Relaxed point defects in Y2SiSeO4 (Pbcm)

Each is one defect in a periodic cell, named by the atoms that it adds and removes. Nearby atoms may have rearranged, and its site needn't be the most stable one. Unless it was free, the lattice is the bulk crystal's, which may come from another functional.

One O vacancy (O63Se16Si16Y32, charge +2), loosely relaxed in r2SCAN:
127
Lattice="0 6.9429 -10.7948 0 6.9429 10.7948 12.02 6.9429 0" pbc="T T T"
Se 3.097 8.563 -8.167
Y 0.494 7.064 -8.109
Y 5.421 10.562 -8.106
Se 9.537 13.067 -8.094
O 0.301 5.237 -6.683
O 5.77 8.721 -6.698
O 6.353 12.24 -6.714
O 11.71 15.748 -6.734
O 4.389 10.864 -5.772
O 1.626 7.406 -5.726
O 10.326 10.903 -5.721
O 7.691 14.376 -5.738
Si 0.691 8.696 -5.438
Si 6.729 8.669 -5.377
Si 5.331 12.149 -5.43
Si 11.328 12.138 -5.384
Y 9.665 15.652 -5.364
Y 2.331 5.25 -5.298
Y 8.367 12.174 -5.346
Y 3.692 8.729 -5.23
O 1.709 9.942 -5.185
O 4.333 6.48 -5.067
O 7.677 9.942 -5.021
O 10.385 13.423 -5.045
O 0.308 5.119 -4.083
O 5.719 8.582 -4.082
O 6.321 12.088 -4.116
O 11.72 15.599 -4.127
Y 0.746 3.268 -2.706
Se 3.486 4.252 -2.653
Y 5.245 6.72 -2.667
Se 2.516 7.743 -2.681
Se 8.55 7.795 -2.68
Y 0.762 10.2 -2.695
Y 6.793 10.218 -2.688
Se 3.497 11.209 -2.728
Se 9.477 11.268 -2.691
Y 5.281 13.687 -2.713
Y 11.235 13.696 -2.703
Se 8.543 14.717 -2.709
O 0.303 5.127 -1.303
O 6.31 5.154 -1.275
O 5.68 8.592 -1.295
O 11.693 8.664 -1.295
O 0.302 12.057 -1.325
O 6.321 12.121 -1.29
O 5.72 15.549 -1.29
O 11.703 15.555 -1.297
O 10.384 6.484 -0.356
O 1.655 9.949 -0.352
O 7.635 9.958 -0.352
O 10.356 13.426 -0.364
O 7.668 16.902 -0.376
O 1.672 3.009 -0.256
O 4.329 6.462 -0.28
O 4.324 13.445 -0.327
Y 3.664 15.71 -0.294
Y 2.324 5.264 -0.056
Y 9.651 8.726 -0.052
Y 2.326 12.202 -0.118
Y 8.348 12.222 -0.054
Y 9.624 15.657 -0.057
Si 0.668 1.753 0.015
Si 5.324 5.212 0.04
Y 8.363 5.235 -0.048
Si 0.67 8.702 0.015
Y 3.658 8.739 -0.028
Si 6.688 8.679 -0.003
Si 5.32 12.201 0.014
Si 11.311 12.156 -0.012
Si 11.323 19.082 -0.023
Si 6.621 15.7 0.157
O 7.69 7.444 0.345
O 4.36 10.936 0.347
O 10.307 10.923 0.341
O 1.592 14.34 0.272
O 10.321 17.85 0.326
O 4.391 3.918 0.39
O 1.658 7.458 0.394
O 7.672 14.413 0.373
O 0.28 5.274 1.289
O 6.348 5.313 1.318
O 5.692 8.731 1.3
O 11.699 8.81 1.318
O 0.3 12.177 1.276
O 6.318 12.286 1.316
O 11.686 15.729 1.306
Se 3.217 5.656 2.695
Y 0.702 7.112 2.696
Y 6.88 7.159 2.704
Se 2.697 9.637 2.695
Se 8.488 9.609 2.699
Y 5.411 10.573 2.699
Y 11.102 10.669 2.694
Se 3.217 12.963 2.684
Se 9.534 13.086 2.711
Y 6.963 14.099 2.712
Se 8.485 16.579 2.695
Y 11.179 17.552 2.688
O 0.288 5.269 4.102
O 5.703 8.733 4.106
O 6.334 12.272 4.101
O 11.695 15.729 4.088
O 1.668 7.455 4.99
O 4.36 10.926 5.048
O 10.325 10.907 5.058
O 7.732 14.373 5.085
Y 2.342 5.251 5.45
Si 0.689 8.702 5.374
Y 3.671 8.726 5.415
Si 6.698 8.676 5.411
Si 11.329 12.142 5.408
Si 5.332 12.177 5.399
Y 9.681 15.642 5.442
Y 8.365 12.173 5.471
O 4.346 6.464 5.675
O 1.667 9.952 5.74
O 7.659 9.942 5.754
O 10.376 13.411 5.774
O 0.323 5.105 6.695
O 5.687 8.596 6.7
O 6.321 12.099 6.706
O 11.715 15.555 6.682
Se 2.51 7.729 8.043
Y 6.81 10.19 8.142
Se 9.486 11.262 8.094
Y 11.236 13.686 8.097

One O vacancy (O63Se16Si16Y32, charge +1, atomic moments summing to 0.7 μB), loosely relaxed in r2SCAN:
127
Lattice="0 6.9429 -10.7948 0 6.9429 10.7948 12.02 6.9429 0" pbc="T T T"
Y 0.695 7.105 -8.104
Se 2.846 9.223 -8.15
Y 5.356 10.595 -8.105
Se 9.516 13.063 -8.093
O 0.307 5.252 -6.694
O 5.733 8.717 -6.72
O 6.34 12.253 -6.705
O 11.715 15.732 -6.722
O 1.647 7.419 -5.754
O 4.384 10.884 -5.749
O 10.336 10.901 -5.735
O 7.694 14.374 -5.727
Si 0.692 8.693 -5.424
Y 3.681 8.698 -5.36
Si 6.708 8.67 -5.402
Si 11.334 12.143 -5.394
Si 5.334 12.159 -5.41
Y 8.367 12.169 -5.372
Y 9.672 15.636 -5.385
Y 2.344 5.229 -5.346
O 4.345 6.46 -5.073
O 1.692 9.94 -5.117
O 7.662 9.942 -5.049
O 10.379 13.416 -5.048
O 0.315 5.121 -4.095
O 5.697 8.59 -4.11
O 6.331 12.096 -4.105
O 11.716 15.575 -4.119
Y 0.766 3.268 -2.701
Se 3.478 4.285 -2.677
Y 5.232 6.73 -2.7
Se 2.527 7.769 -2.706
Se 8.554 7.805 -2.703
Y 0.783 10.203 -2.696
Y 6.783 10.218 -2.703
Se 3.489 11.241 -2.7
Se 9.473 11.274 -2.703
Y 5.262 13.694 -2.683
Y 11.241 13.696 -2.703
Se 8.548 14.727 -2.692
O 0.305 5.133 -1.308
O 6.323 5.168 -1.287
O 5.69 8.594 -1.31
O 11.695 8.631 -1.297
O 0.313 12.067 -1.31
O 6.322 12.105 -1.289
O 5.697 15.557 -1.272
O 11.694 15.568 -1.3
O 10.375 6.478 -0.353
O 7.649 9.952 -0.36
O 10.361 13.423 -0.354
O 7.66 16.901 -0.364
O 1.654 3.01 -0.325
O 4.331 6.473 -0.31
O 1.656 9.943 -0.326
O 4.339 13.429 -0.31
Y 3.658 15.688 -0.17
Y 2.333 5.249 -0.051
Y 3.657 8.715 -0.056
Y 2.341 12.188 -0.061
Si 0.674 1.75 0.008
Si 5.33 5.23 0.018
Y 8.364 5.229 -0.021
Si 0.662 8.693 0.01
Si 6.692 8.68 -0.012
Y 9.66 8.709 -0.033
Si 5.324 12.173 0.018
Y 8.351 12.204 -0.044
Si 11.321 12.153 -0.011
Y 9.62 15.651 -0.043
Si 11.331 19.09 -0.012
Si 6.61 15.698 0.163
O 1.633 7.429 0.346
O 7.693 7.442 0.331
O 4.362 10.904 0.34
O 10.321 10.913 0.33
O 1.632 14.365 0.322
O 10.336 17.85 0.337
O 4.387 3.948 0.36
O 7.652 14.404 0.378
O 0.298 5.258 1.288
O 6.338 5.326 1.309
O 5.7 8.734 1.289
O 11.702 8.792 1.309
O 0.307 12.2 1.288
O 6.331 12.245 1.312
O 11.684 15.722 1.306
Se 3.286 5.841 2.697
Y 0.7 7.11 2.697
Y 6.864 7.167 2.703
Se 2.707 9.373 2.696
Se 8.519 9.584 2.698
Y 5.317 10.578 2.7
Y 11.151 10.638 2.694
Se 3.293 12.806 2.701
Se 9.523 13.059 2.709
Y 6.916 14.067 2.708
Se 8.484 16.551 2.69
Y 11.17 17.567 2.689
O 0.306 5.251 4.103
O 5.71 8.732 4.114
O 6.34 12.235 4.104
O 11.694 15.721 4.09
O 1.641 7.423 5.043
O 4.364 10.888 5.062
O 10.337 10.899 5.067
O 7.706 14.369 5.066
Y 2.349 5.234 5.448
Si 0.681 8.69 5.382
Y 3.669 8.698 5.44
Si 6.702 8.676 5.418
Si 5.334 12.148 5.397
Si 11.337 12.139 5.406
Y 9.672 15.637 5.426
Y 8.365 12.161 5.457
O 4.345 6.468 5.707
O 1.669 9.94 5.718
O 7.672 9.936 5.759
O 10.38 13.408 5.761
O 0.323 5.111 6.701
O 5.697 8.595 6.712
O 6.325 12.082 6.705
O 11.704 15.566 6.688
Se 2.523 7.758 8.076
Se 9.481 11.273 8.104
Y 11.24 13.686 8.096
Y 6.8 10.192 8.152

One Se vacancy (O64Se15Si16Y32, charge +2), relaxed in r2SCAN:
127
Lattice="0 6.9429 -10.7948 0 6.9429 10.7948 12.02 6.9429 0" pbc="T T T"
Y 0.615 7.05 -8.098
Y 5.464 10.597 -8.099
Se 9.544 13.057 -8.099
O 11.745 15.763 -6.76
O 0.327 5.249 -6.696
O 5.657 8.721 -6.677
O 6.352 12.254 -6.719
O 1.699 7.483 -5.82
O 4.402 10.852 -5.764
O 7.694 14.38 -5.755
O 10.352 10.897 -5.742
Si 0.711 8.725 -5.46
Y 2.359 5.244 -5.404
Si 6.687 8.668 -5.395
Si 5.334 12.144 -5.433
Si 11.344 12.139 -5.396
Y 8.375 12.173 -5.368
Y 9.677 15.644 -5.389
O 1.73 9.967 -5.209
Y 3.688 8.729 -5.144
O 7.65 9.938 -5.056
O 10.396 13.421 -5.064
O 4.345 6.469 -5.015
O 0.338 5.138 -4.108
O 5.72 8.582 -4.064
O 6.329 12.089 -4.124
O 11.752 15.595 -4.147
Y 0.762 3.274 -2.734
Se 3.494 4.244 -2.666
Y 5.254 6.708 -2.667
Se 2.512 7.744 -2.685
Se 8.566 7.801 -2.681
Y 0.76 10.216 -2.668
Y 6.82 10.206 -2.696
Se 3.492 11.19 -2.736
Se 9.494 11.269 -2.718
Y 5.256 13.651 -2.737
Y 11.248 13.694 -2.716
Se 8.568 14.748 -2.723
O 0.307 5.106 -1.314
O 6.329 5.145 -1.28
O 5.695 8.591 -1.297
O 11.752 8.651 -1.256
O 0.338 12.082 -1.295
O 6.328 12.074 -1.307
O 5.72 15.526 -1.34
O 11.708 15.55 -1.296
O 7.668 9.94 -0.354
O 4.345 13.413 -0.388
O 10.351 13.41 -0.379
O 4.346 6.459 -0.28
O 10.394 6.478 -0.339
O 1.656 9.943 -0.327
Y 3.688 15.675 -0.263
O 7.65 16.881 -0.347
O 1.727 3.026 -0.199
Y 2.335 5.252 -0.074
Si 5.334 5.202 0.029
Y 8.375 5.228 -0.035
Si 0.68 8.682 0.015
Y 3.664 8.712 -0.033
Si 6.697 8.68 -0.001
Y 9.677 8.7 -0.013
Si 11.315 12.148 -0.025
Y 2.359 12.189 0.002
Si 5.323 12.165 -0.012
Y 8.352 12.164 -0.016
Si 6.686 15.612 -0.008
Y 9.658 15.625 -0.032
Si 11.344 19.083 -0.007
Si 0.712 1.783 0.057
O 10.323 10.903 0.33
O 7.673 14.368 0.33
O 10.353 17.839 0.338
O 4.401 3.911 0.36
O 1.661 7.426 0.359
O 7.693 7.437 0.352
O 4.334 10.921 0.353
O 1.702 14.428 0.416
O 0.268 5.283 1.282
O 6.352 5.31 1.316
O 5.699 8.75 1.297
O 0.327 12.193 1.293
O 6.314 12.242 1.292
O 5.657 15.665 1.274
O 11.687 15.698 1.302
O 11.746 8.821 1.357
Se 3.143 5.407 2.697
Y 0.752 7.101 2.696
Y 6.891 7.189 2.696
Se 2.666 9.39 2.696
Se 8.524 9.595 2.697
Y 5.239 10.618 2.696
Y 11.103 10.694 2.696
Se 9.456 13.074 2.697
Se 3.388 13.154 2.697
Y 6.78 14.076 2.696
Se 8.482 16.541 2.697
Y 11.186 17.532 2.696
O 0.268 5.283 4.108
O 5.699 8.749 4.094
O 6.315 12.243 4.1
O 11.687 15.698 4.09
O 1.66 7.425 5.033
O 4.336 10.92 5.038
O 10.323 10.903 5.061
O 7.675 14.368 5.062
Si 0.68 8.682 5.377
Y 3.665 8.711 5.421
Si 6.697 8.679 5.392
Si 11.316 12.148 5.416
Si 5.324 12.165 5.404
Y 8.353 12.164 5.409
Y 9.659 15.626 5.423
Y 2.335 5.249 5.463
O 4.345 6.458 5.671
O 1.657 9.942 5.719
O 7.667 9.94 5.745
O 10.353 13.41 5.77
O 0.308 5.105 6.705
O 5.695 8.59 6.688
O 6.33 12.075 6.699
O 11.708 15.551 6.689
Se 2.513 7.743 8.075
Y 6.822 10.206 8.087
Se 9.494 11.272 8.11
Y 11.248 13.693 8.107

One Se vacancy (O64Se15Si16Y32, charge +1, atomic moments summing to 0.5 μB), relaxed in r2SCAN:
127
Lattice="0 6.9429 -10.7948 0 6.9429 10.7948 12.02 6.9429 0" pbc="T T T"
Y 0.7 7.089 -8.099
Y 5.295 10.575 -8.099
Se 9.52 13.051 -8.099
O 11.735 15.754 -6.754
O 0.326 5.262 -6.699
O 5.692 8.725 -6.687
O 6.333 12.238 -6.711
O 1.677 7.461 -5.824
O 4.37 10.871 -5.759
O 10.357 10.9 -5.741
O 7.685 14.37 -5.746
Si 0.705 8.716 -5.455
Y 2.359 5.225 -5.402
Si 6.698 8.67 -5.392
Si 5.327 12.145 -5.42
Si 11.345 12.147 -5.4
Y 8.366 12.16 -5.389
Y 9.674 15.634 -5.398
Y 3.687 8.687 -5.342
O 1.719 9.957 -5.189
O 7.662 9.937 -5.053
O 10.387 13.421 -5.063
O 4.35 6.46 -5.049
O 0.334 5.136 -4.108
O 5.701 8.59 -4.09
O 6.323 12.082 -4.114
O 11.741 15.587 -4.145
Y 0.788 3.272 -2.717
Se 3.477 4.298 -2.696
Y 5.221 6.726 -2.69
Se 2.521 7.782 -2.722
Se 8.574 7.822 -2.686
Y 0.786 10.214 -2.686
Y 6.801 10.21 -2.702
Se 3.474 11.245 -2.709
Se 9.48 11.292 -2.713
Y 5.222 13.669 -2.713
Y 11.255 13.696 -2.712
Se 8.575 14.764 -2.716
O 0.315 5.107 -1.307
O 6.323 5.139 -1.289
O 5.69 8.593 -1.3
O 11.741 8.644 -1.258
O 0.333 12.079 -1.295
O 6.328 12.077 -1.304
O 5.701 15.533 -1.314
O 11.707 15.558 -1.303
O 4.349 13.403 -0.355
O 10.368 13.41 -0.364
O 7.662 16.88 -0.351
O 4.343 6.458 -0.311
O 10.387 6.478 -0.34
O 1.662 9.939 -0.335
O 7.662 9.936 -0.348
O 1.718 3.014 -0.215
Y 3.687 15.629 -0.062
Y 2.344 5.234 -0.046
Si 5.328 5.201 0.017
Y 8.366 5.217 -0.014
Si 0.681 8.683 0.004
Y 3.659 8.694 -0.026
Si 6.692 8.673 -0.003
Y 9.673 8.691 -0.005
Si 11.328 12.143 -0.016
Y 2.359 12.168 0.001
Si 5.331 12.153 -0.004
Y 8.359 12.161 -0.02
Si 6.698 15.613 -0.011
Y 9.668 15.627 -0.018
Si 11.344 19.09 -0.004
Si 0.705 1.773 0.051
O 1.655 7.423 0.34
O 7.685 7.428 0.343
O 10.331 10.9 0.332
O 7.684 14.364 0.325
O 10.357 17.843 0.337
O 4.37 3.928 0.356
O 4.35 10.901 0.35
O 1.677 14.404 0.42
O 0.29 5.267 1.29
O 6.333 5.295 1.308
O 5.691 8.736 1.295
O 0.326 12.204 1.296
O 6.328 12.231 1.295
O 5.692 15.668 1.284
O 11.695 15.7 1.296
O 11.736 8.811 1.35
Se 3.255 5.719 2.696
Y 0.755 7.114 2.696
Y 6.845 7.15 2.696
Se 2.625 9.448 2.696
Se 8.522 9.566 2.696
Y 5.235 10.607 2.695
Y 11.115 10.672 2.696
Se 3.422 13.086 2.695
Se 9.472 13.057 2.696
Y 6.805 14.08 2.696
Se 8.529 16.511 2.695
Y 11.201 17.545 2.696
O 0.29 5.268 4.101
O 5.691 8.736 4.097
O 6.329 12.232 4.096
O 11.695 15.699 4.095
O 4.35 10.902 5.04
O 1.655 7.423 5.052
O 10.331 10.9 5.059
O 7.684 14.365 5.067
Y 2.344 5.234 5.437
Si 0.681 8.683 5.387
Y 3.659 8.695 5.417
Si 6.693 8.673 5.395
Si 11.328 12.144 5.407
Si 5.331 12.153 5.394
Y 8.36 12.161 5.412
Y 9.668 15.628 5.409
O 4.342 6.459 5.703
O 1.661 9.94 5.726
O 7.662 9.936 5.74
O 10.368 13.411 5.755
O 0.315 5.107 6.699
O 5.691 8.592 6.692
O 6.329 12.078 6.696
O 11.707 15.558 6.694
Se 2.522 7.784 8.113
Y 6.801 10.21 8.093
Se 9.481 11.294 8.104
Y 11.255 13.695 8.104

One Y vacancy (O64Se16Si16Y31, charge -3), loosely relaxed in r2SCAN:
127
Lattice="0 6.9429 -10.7948 0 6.9429 10.7948 12.02 6.9429 0" pbc="T T T"
Se 2.583 9.575 -8.098
Y 5.174 10.626 -8.097
Se 9.38 12.956 -8.098
O 5.687 8.761 -6.702
O 6.313 12.232 -6.693
O 0.311 5.085 -6.636
O 11.649 15.793 -6.607
O 4.354 10.891 -5.728
O 10.283 10.881 -5.671
O 7.683 14.367 -5.727
Y 2.311 5.217 -5.635
O 1.701 7.391 -5.583
Y 3.622 8.63 -5.47
Si 0.69 8.636 -5.417
Si 6.674 8.685 -5.4
Si 11.331 12.103 -5.37
Si 5.322 12.153 -5.393
Y 8.359 12.158 -5.403
Y 9.715 15.628 -5.404
O 4.375 6.465 -5.056
O 7.646 9.944 -5.061
O 10.373 13.394 -5.067
O 1.673 9.912 -5.05
O 0.29 5.108 -4.055
O 5.676 8.611 -4.103
O 6.323 12.094 -4.099
O 11.734 15.527 -4.067
Y 0.836 3.269 -2.695
Se 3.462 4.398 -2.715
Y 5.195 6.747 -2.714
Se 8.574 7.846 -2.712
Y 0.838 10.212 -2.708
Y 6.784 10.222 -2.706
Se 3.46 11.334 -2.687
Se 9.428 11.336 -2.686
Y 5.191 13.69 -2.687
Y 11.262 13.69 -2.709
Se 8.573 14.789 -2.688
Se 2.589 7.854 -2.631
O 0.327 5.132 -1.284
O 6.323 5.15 -1.301
O 5.698 8.602 -1.299
O 11.734 8.586 -1.334
O 0.289 12.049 -1.347
O 6.326 12.071 -1.313
O 5.677 15.555 -1.298
O 11.711 15.567 -1.293
O 1.674 2.969 -0.351
O 4.342 6.464 -0.333
O 10.373 6.451 -0.335
O 1.68 9.931 -0.332
O 7.673 9.937 -0.349
O 4.374 13.408 -0.346
O 10.388 13.435 -0.337
O 7.647 16.887 -0.34
Si 0.691 1.692 0.016
Y 2.35 5.166 0.036
Si 5.322 5.21 -0.007
Y 8.358 5.216 0.004
Si 0.684 8.692 0.007
Y 3.658 8.677 0.012
Si 6.704 8.679 -0.005
Y 9.715 8.685 0.001
Si 5.333 12.143 -0.007
Y 8.371 12.16 -0.025
Si 11.336 12.154 0.005
Si 6.674 15.628 -0.001
Y 9.663 15.626 0.018
Si 11.33 19.045 -0.031
Y 3.621 15.571 0.067
Y 2.311 12.161 0.235
O 1.701 14.333 0.182
O 4.354 3.948 0.327
O 7.682 7.425 0.326
O 10.315 10.931 0.3
O 7.651 14.368 0.328
O 10.282 17.823 0.27
O 1.64 7.421 0.371
O 4.367 10.887 0.351
O 11.65 8.851 1.206
O 0.31 12.028 1.234
O 0.319 5.26 1.301
O 6.313 5.288 1.292
O 5.703 8.747 1.291
O 6.379 12.194 1.263
O 5.687 15.704 1.3
O 11.698 15.719 1.301
Se 3.467 6.144 2.697
Y 0.758 7.146 2.697
Y 6.804 7.134 2.697
Se 8.562 9.528 2.698
Se 2.559 9.601 2.696
Y 11.322 10.49 2.697
Y 5.265 10.632 2.697
Se 9.474 12.992 2.696
Se 3.638 13.094 2.697
Y 6.747 14.064 2.697
Se 8.558 16.434 2.697
Y 11.251 17.631 2.697
O 0.318 5.261 4.092
O 5.704 8.746 4.102
O 6.379 12.195 4.129
O 11.697 15.718 4.092
O 1.639 7.421 5.022
O 4.367 10.887 5.042
O 10.315 10.932 5.094
O 7.651 14.369 5.065
Y 2.35 5.166 5.359
Si 0.683 8.692 5.386
Y 3.658 8.677 5.381
Si 6.704 8.679 5.399
Si 5.333 12.144 5.4
Y 8.37 12.161 5.419
Si 11.335 12.155 5.389
Y 9.663 15.627 5.378
O 4.342 6.465 5.726
O 1.679 9.931 5.725
O 7.672 9.937 5.743
O 10.388 13.435 5.731
O 0.327 5.133 6.678
O 5.698 8.601 6.693
O 6.326 12.071 6.707
O 11.71 15.566 6.687
Se 2.587 7.852 8.027
Y 6.783 10.224 8.099
Se 9.432 11.331 8.08
Y 11.262 13.693 8.103

One Si vacancy (O64Se16Si15Y32, charge -4), loosely relaxed in r2SCAN:
127
Lattice="0 6.9429 -10.7948 0 6.9429 10.7948 12.02 6.9429 0" pbc="T T T"
Y 0.737 7.273 -8.395
Se 2.508 9.588 -8.053
Y 5.175 10.616 -8.137
Se 9.432 12.989 -8.077
O 0.315 5.277 -6.704
O 5.679 8.784 -6.708
O 6.324 12.222 -6.693
O 11.689 15.693 -6.614
O 4.342 10.898 -5.735
O 10.36 10.894 -5.733
O 7.679 14.356 -5.708
O 1.699 7.414 -5.647
Y 2.345 5.206 -5.4
Si 0.696 8.651 -5.364
Y 3.651 8.669 -5.411
Si 6.687 8.698 -5.418
Y 8.365 12.149 -5.396
Si 5.324 12.15 -5.397
Si 11.356 12.15 -5.398
Y 9.68 15.637 -5.373
O 4.4 6.483 -5.056
O 7.68 9.943 -5.085
O 10.36 13.406 -5.062
O 1.661 9.925 -5.013
O 0.317 5.139 -4.092
O 5.682 8.644 -4.124
O 6.323 12.078 -4.1
O 11.721 15.531 -4.052
Se 3.56 4.372 -2.774
Se 8.46 7.751 -2.781
Y 5.287 6.757 -2.709
Se 2.602 7.825 -2.665
Y 0.812 10.221 -2.686
Y 6.819 10.208 -2.692
Se 3.474 11.283 -2.695
Se 9.43 11.322 -2.718
Y 5.179 13.683 -2.656
Y 11.23 13.67 -2.705
Se 8.559 14.777 -2.683
Y 0.727 3.143 -2.4
O 11.419 8.646 -1.547
O 0.286 5.228 -1.296
O 6.361 5.156 -1.29
O 5.741 8.619 -1.287
O 0.322 12.038 -1.312
O 6.351 12.057 -1.301
O 5.65 15.548 -1.322
O 11.698 15.544 -1.297
O 1.799 3.19 -0.498
O 4.388 13.383 -0.356
O 10.364 6.409 -0.34
O 4.395 6.49 -0.346
O 1.661 9.925 -0.35
O 7.727 9.94 -0.35
O 10.334 13.439 -0.313
O 7.608 16.875 -0.327
Y 2.375 5.182 -0.06
Si 5.35 5.224 0.003
Y 8.372 5.224 -0.011
Si 0.68 8.679 0
Y 3.687 8.678 0.002
Si 6.771 8.679 0.001
Y 9.941 8.679 -0.001
Si 5.35 12.132 -0.002
Y 8.374 12.133 0.014
Si 11.344 12.2 0.026
Y 3.283 15.62 0.007
Si 6.601 15.622 0
Y 9.622 15.621 0.001
Si 11.344 19.042 -0.025
Y 2.375 12.176 0.071
O 1.66 7.432 0.348
O 4.394 10.867 0.346
O 10.364 10.947 0.343
O 7.608 14.368 0.327
O 10.333 17.804 0.314
O 4.387 3.973 0.356
O 7.726 7.418 0.35
O 1.798 14.166 0.495
O 0.321 5.318 1.314
O 6.35 5.299 1.303
O 5.741 8.74 1.289
O 0.285 12.128 1.298
O 6.362 12.2 1.291
O 5.652 15.695 1.324
O 11.699 15.699 1.296
O 11.421 8.708 1.548
Se 3.478 6.086 2.697
Y 0.817 7.136 2.685
Y 6.817 7.148 2.691
Se 2.599 9.527 2.665
Y 11.252 10.526 2.657
Y 5.284 10.601 2.711
Se 9.452 13.015 2.701
Y 6.747 14.083 2.684
Se 8.561 16.46 2.686
Y 11.232 17.57 2.706
Se 8.459 9.6 2.784
Se 3.562 12.984 2.777
O 0.33 5.284 4.106
O 5.683 8.712 4.124
O 6.367 12.212 4.111
O 11.721 15.709 4.052
O 1.662 7.431 5.016
O 7.644 14.379 5.006
O 4.4 10.874 5.058
O 10.357 10.896 5.086
Y 2.344 5.205 5.394
Si 0.696 8.705 5.364
Y 3.651 8.689 5.404
Si 6.687 8.658 5.419
Si 5.347 12.15 5.398
Y 8.369 12.15 5.398
Si 11.346 12.15 5.398
Y 9.681 15.608 5.373
O 1.699 9.942 5.65
O 4.341 6.459 5.736
O 10.358 13.405 5.71
O 7.643 9.92 5.791
O 11.69 15.547 6.614
O 0.33 5.133 6.689
O 5.677 8.572 6.708
O 6.366 12.088 6.685
Se 2.509 7.767 8.056
Y 6.745 10.215 8.112
Se 9.447 11.288 8.096
Y 11.248 13.774 8.14

One interstitial O atom (O65Se16Si16Y32, charge -2), loosely relaxed in r2SCAN:
129
Lattice="0 6.9429 -10.7948 0 6.9429 10.7948 12.02 6.9429 0" pbc="T T T"
Y 0.774 7.137 -8.109
Se 2.546 9.531 -8.085
Y 5.197 10.677 -8.061
Se 9.47 12.998 -8.099
O 0.326 5.285 -6.696
O 5.678 8.746 -6.658
O 6.343 12.263 -6.683
O 11.692 15.678 -6.705
O 4.362 10.931 -5.765
O 1.667 7.431 -5.736
O 10.374 10.893 -5.725
O 7.669 14.374 -5.743
Y 2.362 5.242 -5.373
Si 0.677 8.676 -5.412
Si 6.691 8.679 -5.377
Si 11.349 12.149 -5.401
Si 5.337 12.18 -5.393
Y 8.371 12.153 -5.383
Y 9.663 15.624 -5.392
Y 3.665 8.74 -5.308
O 1.631 9.948 -5.08
O 10.372 13.406 -5.069
O 4.364 6.483 -5.049
O 7.655 9.953 -5.047
O 0.324 5.135 -4.099
O 5.702 8.612 -4.064
O 6.325 12.098 -4.092
O 11.704 15.542 -4.109
Se 3.506 11.106 -2.804
Y 0.807 3.256 -2.701
Se 3.464 4.333 -2.727
Y 5.23 6.727 -2.691
Se 2.526 7.757 -2.706
Se 8.572 7.839 -2.696
Y 0.799 10.196 -2.716
Se 9.464 11.292 -2.699
Y 5.119 13.66 -2.687
Y 11.236 13.669 -2.699
Se 8.591 14.746 -2.749
Y 6.753 10.277 -2.65
O 0.328 5.1 -1.305
O 6.326 5.111 -1.283
O 5.681 8.615 -1.295
O 11.703 8.592 -1.301
O 0.321 12.052 -1.297
O 5.677 15.528 -1.298
O 11.717 15.536 -1.326
O 6.326 12.23 -1.231
O 4.001 13.227 -0.713
O 1.678 2.962 -0.356
O 4.358 6.474 -0.356
O 1.674 9.893 -0.378
O 7.678 9.92 -0.374
O 7.683 16.782 -0.427
O 10.355 6.454 -0.346
O 10.4 13.401 -0.348
Y 9.667 15.641 -0.058
Si 0.699 1.722 -0.008
Y 8.339 5.131 0.03
Y 2.364 5.164 -0.009
Si 5.31 5.196 0.005
Si 0.69 8.643 -0.023
Y 3.679 8.709 -0.007
Si 6.698 8.675 -0.008
Y 9.671 8.662 -0.014
Si 11.349 12.132 -0.007
Si 11.333 19.089 -0.008
Y 2.347 12.051 0.055
Y 8.353 12.142 0.052
Si 5.33 12.443 0.116
Y 3.742 15.423 0.142
Si 6.655 15.485 0.063
O 4.295 3.973 0.325
O 1.668 7.396 0.327
O 7.669 7.412 0.328
O 10.368 10.88 0.34
O 10.357 17.833 0.335
O 4.395 11.032 0.424
O 1.639 14.332 0.353
O 7.874 14.399 0.382
O 5.546 14.046 0.714
O 0.332 5.254 1.291
O 6.31 5.307 1.302
O 5.696 8.744 1.289
O 11.705 8.749 1.287
O 0.294 12.21 1.304
O 11.716 15.689 1.272
O 6.486 11.996 1.355
O 5.938 16.14 1.391
Y 6.769 14.091 2.634
Se 3.447 6.103 2.701
Y 0.77 7.138 2.684
Y 6.818 7.156 2.695
Se 2.546 9.549 2.653
Se 8.585 9.512 2.695
Y 5.272 10.632 2.653
Y 11.233 10.608 2.692
Se 3.418 13.008 2.713
Se 9.51 12.992 2.743
Se 8.642 16.47 2.74
Y 11.234 17.54 2.694
O 0.333 5.271 4.106
O 5.693 8.755 4.096
O 6.339 12.245 4.116
O 11.7 15.695 4.082
O 1.653 7.438 5.012
O 4.347 10.915 5.05
O 10.375 10.882 5.074
O 7.684 14.373 5.108
Y 2.357 5.237 5.412
Si 0.68 8.692 5.378
Y 3.655 8.712 5.384
Si 6.688 8.686 5.4
Si 11.348 12.143 5.399
Si 5.335 12.161 5.404
Y 8.359 12.164 5.412
Y 9.663 15.625 5.384
O 4.346 6.483 5.734
O 7.671 9.941 5.726
O 1.65 9.96 5.69
O 10.38 13.403 5.756
O 0.332 5.132 6.698
O 5.684 8.612 6.692
O 6.326 12.07 6.71
O 11.695 15.566 6.673
Se 2.478 7.817 7.999
Se 9.474 11.297 8.098
Y 11.248 13.687 8.09
Y 6.795 10.157 8.16
